Relaxed structures from a DFT study of these cases:
- pseudomorphic Re on Mo(100)
- Re (P63/mmc)

They can include metastable forms and reference structures, such as a clean host or a free molecule. Learned potentials proposed many of the starting structures, and made any amorphous part.

Whole layers (Mo10Re, net moment 0.9 μB), relaxed in r2SCAN+rVV10 with the first 2 atoms held:
11
Lattice="3.1433 0 0 0 3.1433 0 0 0 36.1" pbc="T T F"
Mo 0 0 2
Mo 1.572 1.572 3.572
Mo 0 0 5.117
Mo 1.572 1.572 6.705
Mo 0.001 0.001 8.264
Mo 1.572 1.572 9.854
Mo 0.001 0.001 11.399
Mo 1.572 1.572 13.02
Mo 0.001 0.001 14.525
Mo 1.572 1.572 16.201
Re 0.001 0.001 17.486

Whole layers (Mo10Re), relaxed in PBEsol with the first 2 atoms held:
11
Lattice="3.1296 0 0 0 3.1296 0 0 0 35.9426" pbc="T T F"
Mo 0 0 1.991
Mo 1.565 1.565 3.556
Mo 0 0 5.093
Mo 1.564 1.564 6.673
Mo 3.129 3.129 8.224
Mo 1.564 1.564 9.805
Mo 3.129 3.129 11.343
Mo 1.564 1.564 12.956
Mo 3.129 3.129 14.457
Mo 1.564 1.564 16.119
Re 3.129 3.129 17.408

Whole layers (Mo10Re), relaxed in rev-vdW-DF2 with the first 2 atoms held:
11
Lattice="3.1486 0 0 0 3.1486 0 0 0 36.161" pbc="T T F"
Mo 0 0 2.003
Mo 1.574 1.574 3.578
Mo 0 0 5.126
Mo 1.575 1.575 6.716
Mo 0.001 0.001 8.275
Mo 1.575 1.575 9.867
Mo 0.001 0.001 11.414
Mo 1.575 1.575 13.038
Mo 0.001 0.001 14.546
Mo 1.575 1.575 16.221
Re 0.001 0.001 17.517

Whole layers (Mo10Re), relaxed in RPBE with the first 2 atoms held:
11
Lattice="3.1749 0 0 0 3.1749 0 0 0 36.4628" pbc="T T F"
Mo 0 0 2.02
Mo 1.587 1.587 3.608
Mo 0 0 5.17
Mo 1.588 1.588 6.772
Mo 0.001 0.001 8.345
Mo 1.588 1.588 9.951
Mo 0.001 0.001 11.509
Mo 1.589 1.589 13.148
Mo 0.001 0.001 14.665
Mo 1.589 1.589 16.361
Re 0.001 0.001 17.658

Whole layers (Mo10Re2, net moment 0.8 μB), relaxed in r2SCAN+rVV10 with the first 2 atoms held:
12
Lattice="3.1433 0 0 0 3.1433 0 0 0 36.1" pbc="T T F"
Mo 0 0 2
Mo 1.572 1.572 3.572
Mo 3.143 3.143 5.138
Mo 1.571 1.571 6.696
Mo 3.143 3.143 8.29
Mo 1.571 1.571 9.831
Mo 3.142 3.142 11.439
Mo 1.571 1.571 12.974
Mo 3.142 3.142 14.6
Mo 1.571 1.571 16.091
Re 3.142 3.142 17.783
Re 1.571 1.571 19.022

Whole layers (Mo10Re2), relaxed in PBEsol with the first 2 atoms held:
12
Lattice="3.1296 0 0 0 3.1296 0 0 0 35.9426" pbc="T T F"
Mo 0 0 1.991
Mo 1.565 1.565 3.556
Mo 0 0 5.11
Mo 1.564 1.564 6.664
Mo 3.129 3.129 8.247
Mo 1.564 1.564 9.783
Mo 3.129 3.129 11.38
Mo 1.564 1.564 12.912
Mo 3.129 3.129 14.527
Mo 1.564 1.564 16.011
Re 3.129 3.129 17.696
Re 1.564 1.564 18.946

Whole layers (Mo10Re2), relaxed in rev-vdW-DF2 with the first 2 atoms held:
12
Lattice="3.1486 0 0 0 3.1486 0 0 0 36.161" pbc="T T F"
Mo 0 0 2.003
Mo 1.574 1.574 3.578
Mo 0 0 5.145
Mo 1.574 1.574 6.705
Mo 3.148 3.148 8.3
Mo 1.574 1.574 9.842
Mo 3.148 3.148 11.453
Mo 1.573 1.573 12.991
Mo 3.148 3.148 14.618
Mo 1.573 1.573 16.107
Re 3.148 3.148 17.808
Re 1.573 1.573 19.063

Whole layers (Mo10Re2), relaxed in RPBE with the first 2 atoms held:
12
Lattice="3.1749 0 0 0 3.1749 0 0 0 36.4628" pbc="T T F"
Mo 0 0 2.02
Mo 1.587 1.587 3.608
Mo 3.174 3.174 5.189
Mo 1.587 1.587 6.761
Mo 3.174 3.174 8.37
Mo 1.586 1.586 9.926
Mo 3.173 3.173 11.55
Mo 1.585 1.585 13.1
Mo 3.173 3.173 14.742
Mo 1.585 1.585 16.244
Re 3.173 3.173 17.96
Re 1.585 1.585 19.211

Whole layers (Mo10Re3, net moment 1.1 μB), relaxed in r2SCAN+rVV10 with the first 2 atoms held:
13
Lattice="3.1433 0 0 0 3.1433 0 0 0 36.1" pbc="T T F"
Mo 0 0 2
Mo 1.572 1.572 3.572
Mo 0 0 5.119
Mo 1.572 1.572 6.706
Mo 0.001 0.001 8.267
Mo 1.573 1.573 9.851
Mo 0.001 0.001 11.403
Mo 1.573 1.573 13.003
Mo 0.002 0.002 14.531
Mo 1.573 1.573 16.149
Re 0.002 0.002 17.634
Re 1.573 1.573 19.32
Re 0.002 0.002 20.518

Whole layers (Mo10Re3), relaxed in PBEsol with the first 2 atoms held:
13
Lattice="3.1296 0 0 0 3.1296 0 0 0 35.9426" pbc="T T F"
Mo 0 0 1.991
Mo 1.565 1.565 3.556
Mo 0 0 5.093
Mo 1.565 1.565 6.675
Mo 0 0 8.226
Mo 1.565 1.565 9.804
Mo 0 0 11.348
Mo 1.564 1.564 12.945
Mo 3.129 3.129 14.462
Mo 1.563 1.563 16.073
Re 3.128 3.128 17.55
Re 1.563 1.563 19.243
Re 3.127 3.127 20.463

Whole layers (Mo10Re3), relaxed in rev-vdW-DF2 with the first 2 atoms held:
13
Lattice="3.1486 0 0 0 3.1486 0 0 0 36.161" pbc="T T F"
Mo 0 0 2.003
Mo 1.574 1.574 3.578
Mo 0 0 5.127
Mo 1.574 1.574 6.717
Mo 0 0 8.277
Mo 1.574 1.574 9.864
Mo 0 0 11.418
Mo 1.574 1.574 13.024
Mo 0 0 14.551
Mo 1.574 1.574 16.172
Re 3.148 3.148 17.653
Re 1.573 1.573 19.365
Re 3.148 3.148 20.589

Whole layers (Mo10Re3), relaxed in RPBE with the first 2 atoms held:
13
Lattice="3.1749 0 0 0 3.1749 0 0 0 36.4628" pbc="T T F"
Mo 0 0 2.02
Mo 1.587 1.587 3.608
Mo 0.001 0.001 5.171
Mo 1.59 1.59 6.773
Mo 0.004 0.004 8.346
Mo 1.593 1.593 9.946
Mo 0.006 0.006 11.512
Mo 1.594 1.594 13.132
Mo 0.007 0.007 14.67
Mo 1.595 1.595 16.308
Re 0.007 0.007 17.801
Re 1.594 1.594 19.519
Re 0.007 0.007 20.734

Whole layers (Mo10Re, net moment 0.9 μB), relaxed in r2SCAN+rVV10 with the first 2 atoms held:
11
Lattice="3.1433 0 0 0 3.1433 0 0 0 36.1" pbc="T T F"
Mo 0 0 2
Mo 1.572 1.572 3.572
Mo 0 0 5.118
Mo 1.571 1.571 6.705
Mo 0 0 8.265
Mo 1.571 1.571 9.852
Mo 3.143 3.143 11.399
Mo 1.571 1.571 13.015
Mo 0 0 14.521
Re 1.572 1.572 16.177
Mo 0 0 17.502

Whole layers (Mo10Re), relaxed in PBEsol with the first 2 atoms held:
11
Lattice="3.1296 0 0 0 3.1296 0 0 0 35.9426" pbc="T T F"
Mo 0 0 1.991
Mo 1.565 1.565 3.556
Mo 0 0 5.095
Mo 1.565 1.565 6.673
Mo 0 0 8.225
Mo 1.565 1.565 9.803
Mo 0 0 11.344
Mo 1.565 1.565 12.951
Mo 0 0 14.451
Re 1.565 1.565 16.1
Mo 3.129 3.129 17.426

Whole layers (Mo10Re), relaxed in rev-vdW-DF2 with the first 2 atoms held:
11
Lattice="3.1486 0 0 0 3.1486 0 0 0 36.161" pbc="T T F"
Mo 0 0 2.003
Mo 1.574 1.574 3.578
Mo 0 0 5.128
Mo 1.574 1.574 6.716
Mo 0 0 8.276
Mo 1.574 1.574 9.865
Mo 0 0 11.414
Mo 1.574 1.574 13.034
Mo 0 0 14.539
Re 1.574 1.574 16.203
Mo 0 0 17.537

Whole layers (Mo10Re), relaxed in RPBE with the first 2 atoms held:
11
Lattice="3.1749 0 0 0 3.1749 0 0 0 36.4628" pbc="T T F"
Mo 0 0 2.02
Mo 1.587 1.587 3.608
Mo 0 0 5.172
Mo 1.587 1.587 6.772
Mo 0 0 8.345
Mo 1.587 1.587 9.948
Mo 0 0 11.509
Mo 1.587 1.587 13.142
Mo 0 0 14.659
Re 1.587 1.587 16.339
Mo 0 0 17.673
